Relaxed structures from a DFT study of AlMe2(OiPr) adsorbed on bare Co(0001)

They can include metastable forms and reference structures, such as a clean host or a free molecule. Learned potentials proposed many of the starting structures, and made any amorphous part.

A slab (AlC5Co112H13O, net moment 188.7 μB), relaxed in vdW-DF2 with the first 56 atoms held:
132
Lattice="13.4975 0 0 -6.7487 11.6892 0 0 0 31.065" pbc="T T F"
Co 3.856 0.556 5.177
Co 10.606 0.556 5.177
Co -0.483 1.392 5.177
Co 6.267 1.392 5.177
Co 1.928 2.226 5.177
Co 8.678 2.226 5.177
Co 4.339 3.062 5.177
Co 11.087 3.062 5.177
Co 0 3.897 5.177
Co 6.748 3.897 5.177
Co 2.411 4.731 5.177
Co 9.159 4.731 5.177
Co -1.928 5.566 5.177
Co 4.82 5.566 5.177
Co 0.482 6.402 5.177
Co 7.231 6.402 5.177
Co -3.856 7.236 5.177
Co 2.892 7.236 5.177
Co -1.447 8.071 5.177
Co 5.303 8.071 5.177
Co 0.964 8.906 5.177
Co 7.712 8.906 5.177
Co -3.375 9.741 5.177
Co 3.375 9.741 5.177
Co -0.964 10.576 5.177
Co 5.784 10.576 5.177
Co -5.303 11.411 5.177
Co 1.447 11.411 5.177
Co 5.303 0.279 7.249
Co 12.051 0.279 7.249
Co 0.964 1.113 7.249
Co 7.712 1.113 7.249
Co 3.375 1.948 7.249
Co 10.123 1.948 7.249
Co -0.964 2.783 7.249
Co 5.784 2.783 7.249
Co 1.447 3.618 7.249
Co 8.195 3.618 7.249
Co 3.856 4.453 7.249
Co 10.606 4.453 7.249
Co -0.483 5.288 7.249
Co 6.267 5.288 7.249
Co 1.928 6.123 7.249
Co 8.677 6.123 7.249
Co -2.411 6.957 7.249
Co 4.339 6.957 7.249
Co 0 7.793 7.249
Co 6.748 7.793 7.249
Co -4.339 8.628 7.249
Co 2.411 8.628 7.249
Co -1.928 9.462 7.249
Co 4.82 9.462 7.249
Co 0.483 10.298 7.249
Co 7.231 10.298 7.249
Co -3.856 11.133 7.249
Co 2.892 11.133 7.249
Co 3.865 0.559 9.364
Co 10.616 0.556 9.361
Co -0.47 1.394 9.354
Co 6.276 1.395 9.364
Co 1.935 2.229 9.356
Co 8.685 2.228 9.36
Co 4.348 3.063 9.361
Co 11.097 3.063 9.356
Co 0.001 3.924 9.395
Co 6.757 3.9 9.362
Co 2.42 4.736 9.353
Co 9.169 4.735 9.354
Co -1.891 5.562 9.395
Co 4.832 5.57 9.358
Co 0.473 6.381 9.421
Co 7.24 6.404 9.364
Co -3.844 7.235 9.356
Co 2.898 7.24 9.355
Co -1.434 8.074 9.353
Co 5.313 8.074 9.361
Co 0.977 8.905 9.356
Co 7.724 8.907 9.364
Co -3.364 9.743 9.362
Co 3.386 9.744 9.364
Co -0.953 10.58 9.358
Co 5.796 10.577 9.362
Co -5.291 11.411 9.365
Co 1.458 11.414 9.361
Co -0.963 2.756 11.345
Co 1.47 3.614 11.339
Co 10.586 4.442 11.344
Co 3.865 4.457 11.346
Co -2.41 6.974 11.339
Co -1.918 9.466 11.347
Co 5.312 0.281 11.362
Co 12.059 0.27 11.358
Co 0.976 1.111 11.356
Co 7.72 1.119 11.363
Co 3.385 1.949 11.36
Co 10.124 1.943 11.354
Co 5.791 2.785 11.364
Co 8.192 3.618 11.357
Co 6.274 5.292 11.362
Co 8.682 6.127 11.355
Co 1.963 6.152 11.37
Co 4.357 6.966 11.35
Co 0.03 7.825 11.37
Co 6.76 7.799 11.363
Co -4.33 8.633 11.36
Co 2.425 8.637 11.36
Co 4.831 9.465 11.363
Co 0.495 10.312 11.351
Co 7.242 10.3 11.364
Co -3.846 11.134 11.365
Co 2.902 11.135 11.364
Co -0.5 5.261 11.623
O -0.388 5.394 13.684
Al 0.806 6.765 13.867
H -1.003 2.702 13.982
H 10.522 4.423 13.973
H 2.911 5.208 14.297
H -1.025 8.634 14.301
C 2.504 6.136 14.706
H 3.292 6.894 14.669
C -0.049 8.359 14.708
H 0.592 9.244 14.672
H 0.499 3.126 14.826
C -0.588 3.228 14.849
C -0.999 4.702 14.836
C -2.515 4.912 14.839
H -2.762 5.975 14.806
H -0.967 2.736 15.749
H 10.541 4.478 15.74
H -0.581 5.186 15.729
H 2.274 5.955 15.766
H -0.196 8.105 15.769

The free adsorbate (AlC5H13O), relaxed in rev-vdW-DF2:
20
AlC5H13O
Al -1.322 0.489 0.432
C -3.192 0.141 -0.001
H -3.754 -0.191 0.887
H -3.299 -0.632 -0.775
H -3.697 1.052 -0.362
C -0.685 1.779 1.764
H -1.509 2.334 2.236
H -0.001 2.519 1.317
H -0.121 1.28 2.568
C 1.809 -0.022 -1.74
C 1.256 -0.442 -0.383
C 1.723 -1.837 0.017
O -0.166 -0.427 -0.436
H 2.91 -0.021 -1.734
H 1.464 0.988 -2.003
H 1.462 -0.718 -2.517
H 1.612 0.281 0.381
H 1.315 -2.115 1
H 1.374 -2.574 -0.721
H 2.821 -1.885 0.071

The free adsorbate (AlC5H13O), relaxed in vdW-DF2:
20
AlC5H13O
Al -1.332 0.494 0.441
C -3.213 0.149 -0.002
H -3.776 -0.177 0.879
H -3.318 -0.621 -0.77
H -3.708 1.055 -0.366
C -0.702 1.792 1.787
H -1.525 2.339 2.255
H -0.026 2.531 1.344
H -0.141 1.297 2.586
C 1.822 -0.027 -1.761
C 1.279 -0.447 -0.388
C 1.743 -1.852 0.018
O -0.167 -0.425 -0.43
H 2.915 -0.029 -1.764
H 1.479 0.977 -2.019
H 1.469 -0.719 -2.53
H 1.633 0.272 0.366
H 1.345 -2.119 0.999
H 1.389 -2.588 -0.708
H 2.834 -1.902 0.064

A slab (AlC5Co112H13O, net moment 185.5 μB), relaxed in rev-vdW-DF2 with the first 56 atoms held:
132
Lattice="13.0856 0 0 -6.5428 11.3324 0 0 0 30.117" pbc="T T F"
Co 3.738 0.539 5.019
Co 10.282 0.539 5.019
Co -0.468 1.349 5.019
Co 6.076 1.349 5.019
Co 1.869 2.158 5.019
Co 8.413 2.158 5.019
Co 4.206 2.969 5.019
Co 10.749 2.969 5.019
Co 0 3.778 5.019
Co 6.542 3.778 5.019
Co 2.337 4.587 5.019
Co 8.879 4.587 5.019
Co -1.869 5.396 5.019
Co 4.673 5.396 5.019
Co 0.468 6.206 5.019
Co 7.01 6.206 5.019
Co -3.739 7.015 5.019
Co 2.804 7.015 5.019
Co -1.402 7.824 5.019
Co 5.141 7.824 5.019
Co 0.935 8.634 5.019
Co 7.477 8.634 5.019
Co -3.272 9.444 5.019
Co 3.272 9.444 5.019
Co -0.935 10.253 5.019
Co 5.608 10.253 5.019
Co -5.141 11.063 5.019
Co 1.402 11.063 5.019
Co 5.141 0.27 7.028
Co 11.683 0.27 7.028
Co 0.935 1.079 7.028
Co 7.477 1.079 7.028
Co 3.272 1.888 7.028
Co 9.814 1.888 7.028
Co -0.935 2.698 7.028
Co 5.608 2.698 7.028
Co 1.402 3.508 7.028
Co 7.945 3.508 7.028
Co 3.738 4.317 7.028
Co 10.282 4.317 7.028
Co -0.468 5.127 7.028
Co 6.076 5.127 7.028
Co 1.869 5.936 7.028
Co 8.413 5.936 7.028
Co -2.337 6.745 7.028
Co 4.206 6.745 7.028
Co 0 7.555 7.028
Co 6.542 7.555 7.028
Co -4.206 8.364 7.028
Co 2.337 8.364 7.028
Co -1.869 9.174 7.028
Co 4.673 9.174 7.028
Co 0.468 9.984 7.028
Co 7.01 9.984 7.028
Co -3.739 10.793 7.028
Co 2.804 10.793 7.028
Co 6.556 3.77 9.05
Co 3.746 0.542 9.075
Co 10.289 0.54 9.074
Co -0.46 1.349 9.074
Co 6.081 1.35 9.075
Co 1.878 2.159 9.075
Co 8.423 2.159 9.074
Co 4.212 2.969 9.077
Co 10.757 2.967 9.071
Co 0.01 3.777 9.074
Co 2.346 4.587 9.079
Co 8.882 4.593 9.077
Co -1.861 5.4 9.076
Co 4.682 5.397 9.054
Co 0.475 6.205 9.072
Co 7.02 6.226 9.1
Co -3.727 7.016 9.089
Co 2.801 7.022 9.053
Co -1.398 7.821 9.075
Co 5.167 7.824 9.084
Co 0.937 8.637 9.072
Co 7.479 8.619 9.11
Co -3.273 9.442 9.074
Co 3.276 9.443 9.07
Co -0.929 10.256 9.071
Co 5.616 10.254 9.068
Co -5.132 11.063 9.069
Co 1.407 11.065 9.073
Co 5.146 0.279 11.02
Co 11.688 0.276 11.014
Co 0.945 1.086 11.018
Co 7.483 1.081 11.018
Co 3.283 1.9 11.021
Co 9.818 1.885 11.019
Co -0.92 2.697 11.019
Co 5.617 2.706 11.022
Co 1.417 3.511 11.02
Co 7.943 3.51 11.011
Co 3.756 4.335 11.044
Co 10.299 4.288 10.999
Co -0.456 5.123 11.011
Co 6.08 5.087 10.975
Co 1.871 5.939 11.025
Co 4.161 6.729 10.972
Co 0.008 7.555 11.01
Co 2.343 8.359 11.014
Co -1.841 9.199 10.996
Co 4.657 9.186 11.005
Co 0.479 9.986 11.018
Co 7.021 10.007 11.002
Co -3.733 10.799 11.011
Co 2.804 10.797 11.015
Co 8.419 5.921 11.063
Co -2.314 6.739 11.059
Co -4.185 8.374 11.057
Co 6.499 7.572 11.153
C -3.679 7.01 12.642
H -4.015 7.998 13.049
Al 5.27 5.991 13.091
H 8.725 6.246 13.087
H -2.67 6.826 13.088
O 6.297 7.452 13.242
H 4.629 9.547 13.512
H 7.094 9.269 13.744
C 6.418 8.523 14.206
H 4.018 4.286 14.533
C 5.067 9.176 14.456
C 4.658 5.153 14.756
H 4.36 8.461 14.907
H 5.172 10.036 15.134
H 8.016 7.505 15.272
H 5.514 4.801 15.354
H 4.078 5.858 15.372
C 7.053 7.99 15.484
H 6.392 7.258 15.972
H 7.23 8.816 16.189

A slab (AlC5Co112H13O, net moment 188 μB), relaxed in vdW-DF2 with the first 56 atoms held:
132
Lattice="13.4975 0 0 -6.7487 11.6892 0 0 0 31.065" pbc="T T F"
Co 3.856 0.556 5.177
Co 10.606 0.556 5.177
Co -0.483 1.392 5.177
Co 6.267 1.392 5.177
Co 1.928 2.226 5.177
Co 8.678 2.226 5.177
Co 4.339 3.062 5.177
Co 11.087 3.062 5.177
Co 0 3.897 5.177
Co 6.748 3.897 5.177
Co 2.411 4.731 5.177
Co 9.159 4.731 5.177
Co -1.928 5.566 5.177
Co 4.82 5.566 5.177
Co 0.482 6.402 5.177
Co 7.231 6.402 5.177
Co -3.856 7.236 5.177
Co 2.892 7.236 5.177
Co -1.447 8.071 5.177
Co 5.303 8.071 5.177
Co 0.964 8.906 5.177
Co 7.712 8.906 5.177
Co -3.375 9.741 5.177
Co 3.375 9.741 5.177
Co -0.964 10.576 5.177
Co 5.784 10.576 5.177
Co -5.303 11.411 5.177
Co 1.447 11.411 5.177
Co 5.303 0.279 7.249
Co 12.051 0.279 7.249
Co 0.964 1.113 7.249
Co 7.712 1.113 7.249
Co 3.375 1.948 7.249
Co 10.123 1.948 7.249
Co -0.964 2.783 7.249
Co 5.784 2.783 7.249
Co 1.447 3.618 7.249
Co 8.195 3.618 7.249
Co 3.856 4.453 7.249
Co 10.606 4.453 7.249
Co -0.483 5.288 7.249
Co 6.267 5.288 7.249
Co 1.928 6.123 7.249
Co 8.677 6.123 7.249
Co -2.411 6.957 7.249
Co 4.339 6.957 7.249
Co 0 7.793 7.249
Co 6.748 7.793 7.249
Co -4.339 8.628 7.249
Co 2.411 8.628 7.249
Co -1.928 9.462 7.249
Co 4.82 9.462 7.249
Co 0.483 10.298 7.249
Co 7.231 10.298 7.249
Co -3.856 11.133 7.249
Co 2.892 11.133 7.249
Co 6.763 3.892 9.34
Co 4.834 5.569 9.348
Co 2.894 7.242 9.343
Co 3.867 0.559 9.363
Co 10.615 0.557 9.362
Co -0.472 1.392 9.362
Co 6.276 1.393 9.362
Co 1.938 2.227 9.363
Co 8.69 2.228 9.362
Co 4.347 3.062 9.362
Co 11.098 3.06 9.355
Co 0.01 3.897 9.361
Co 2.421 4.731 9.363
Co 9.162 4.741 9.367
Co -1.92 5.575 9.37
Co 0.492 6.401 9.357
Co 7.243 6.421 9.408
Co -3.842 7.238 9.378
Co -1.443 8.064 9.368
Co 5.333 8.067 9.381
Co 0.968 8.909 9.36
Co 7.719 8.887 9.408
Co -3.375 9.738 9.365
Co 3.381 9.741 9.355
Co -0.955 10.579 9.356
Co 5.796 10.577 9.352
Co -5.291 11.412 9.355
Co 1.454 11.414 9.361
Co 10.628 4.411 11.339
Co 4.293 6.934 11.34
Co -1.889 9.497 11.336
Co 4.803 9.481 11.339
Co 7.245 10.325 11.342
Co 5.31 0.289 11.363
Co 12.059 0.284 11.357
Co 0.978 1.121 11.361
Co 7.72 1.116 11.362
Co 10.128 1.942 11.363
Co 3.388 1.958 11.363
Co -0.946 2.78 11.362
Co 5.796 2.788 11.361
Co 1.462 3.622 11.362
Co 8.192 3.623 11.352
Co 3.87 4.466 11.377
Co 6.268 5.248 11.352
Co -0.473 5.286 11.353
Co 1.927 6.125 11.362
Co 8.692 6.106 11.411
Co -2.394 6.954 11.418
Co 0.009 7.793 11.352
Co -4.307 8.636 11.406
Co 2.421 8.621 11.356
Co 0.499 10.301 11.361
Co -3.848 11.138 11.353
Co 2.893 11.136 11.359
Co 6.706 7.824 11.506
C -3.749 7.228 13.155
Al 5.451 6.183 13.51
H -4.081 8.2 13.548
H 9.074 6.466 13.565
H -2.752 7.039 13.58
O 6.463 7.64 13.714
H 4.927 9.825 14.167
H 7.373 9.372 14.342
C 6.662 8.65 14.763
H 4.118 4.465 14.896
C 4.764 5.309 15.146
C 5.344 9.372 15.071
H 4.606 8.678 15.484
H 8.203 7.469 15.749
H 5.589 4.935 15.761
H 4.186 6.013 15.753
H 5.511 10.169 15.801
C 7.283 7.998 16.006
H 6.588 7.29 16.464
H 7.524 8.765 16.747

A slab (Co112, net moment 186.7 μB), relaxed in rev-vdW-DF2 with the first 56 atoms held:
112
Lattice="13.0856 0 0 -6.5428 11.3324 0 0 0 30.117" pbc="T T F"
Co 3.738 0.539 5.019
Co 10.282 0.539 5.019
Co -0.468 1.349 5.019
Co 6.076 1.349 5.019
Co 1.869 2.158 5.019
Co 8.413 2.158 5.019
Co 4.206 2.969 5.019
Co 10.749 2.969 5.019
Co 0 3.778 5.019
Co 6.542 3.778 5.019
Co 2.337 4.587 5.019
Co 8.879 4.587 5.019
Co -1.869 5.396 5.019
Co 4.673 5.396 5.019
Co 0.468 6.206 5.019
Co 7.01 6.206 5.019
Co -3.739 7.015 5.019
Co 2.804 7.015 5.019
Co -1.402 7.824 5.019
Co 5.141 7.824 5.019
Co 0.935 8.634 5.019
Co 7.477 8.634 5.019
Co -3.272 9.444 5.019
Co 3.272 9.444 5.019
Co -0.935 10.253 5.019
Co 5.608 10.253 5.019
Co -5.141 11.063 5.019
Co 1.402 11.063 5.019
Co 5.141 0.27 7.028
Co 11.683 0.27 7.028
Co 0.935 1.079 7.028
Co 7.477 1.079 7.028
Co 3.272 1.888 7.028
Co 9.814 1.888 7.028
Co -0.935 2.698 7.028
Co 5.608 2.698 7.028
Co 1.402 3.508 7.028
Co 7.945 3.508 7.028
Co 3.738 4.317 7.028
Co 10.282 4.317 7.028
Co -0.468 5.127 7.028
Co 6.076 5.127 7.028
Co 1.869 5.936 7.028
Co 8.413 5.936 7.028
Co -2.337 6.745 7.028
Co 4.206 6.745 7.028
Co 0 7.555 7.028
Co 6.542 7.555 7.028
Co -4.206 8.364 7.028
Co 2.337 8.364 7.028
Co -1.869 9.174 7.028
Co 4.673 9.174 7.028
Co 0.468 9.984 7.028
Co 7.01 9.984 7.028
Co -3.739 10.793 7.028
Co 2.804 10.793 7.028
Co 3.746 0.541 9.076
Co 10.289 0.541 9.076
Co -0.46 1.35 9.076
Co 6.083 1.35 9.076
Co 1.877 2.159 9.076
Co 8.42 2.16 9.076
Co 4.214 2.969 9.076
Co 10.756 2.969 9.076
Co 0.008 3.778 9.075
Co 6.551 3.778 9.076
Co 2.344 4.588 9.076
Co 8.887 4.588 9.076
Co -1.862 5.398 9.076
Co 4.681 5.397 9.076
Co 0.475 6.207 9.075
Co 7.018 6.207 9.076
Co -3.731 7.016 9.076
Co 2.812 7.016 9.076
Co -1.395 7.826 9.076
Co 5.148 7.826 9.076
Co 0.942 8.635 9.076
Co 7.485 8.635 9.076
Co -3.264 9.445 9.076
Co 3.279 9.445 9.076
Co -0.927 10.254 9.076
Co 5.616 10.254 9.076
Co -5.133 11.064 9.076
Co 1.41 11.064 9.076
Co 5.148 0.272 11.019
Co 11.69 0.272 11.019
Co 0.942 1.081 11.019
Co 7.484 1.081 11.019
Co 3.279 1.891 11.019
Co 9.821 1.891 11.019
Co -0.928 2.701 11.019
Co 5.615 2.7 11.019
Co 1.409 3.51 11.019
Co 7.952 3.51 11.019
Co 3.746 4.319 11.019
Co 10.289 4.32 11.019
Co -0.46 5.129 11.019
Co 6.082 5.129 11.019
Co 1.876 5.938 11.019
Co 8.419 5.938 11.019
Co -2.33 6.748 11.019
Co 4.213 6.748 11.019
Co 0.007 7.557 11.019
Co 6.55 7.557 11.019
Co -4.199 8.367 11.019
Co 2.344 8.367 11.019
Co -1.863 9.176 11.019
Co 4.68 9.176 11.019
Co 0.474 9.985 11.019
Co 7.017 9.986 11.019
Co -3.732 10.795 11.019
Co 2.811 10.795 11.019
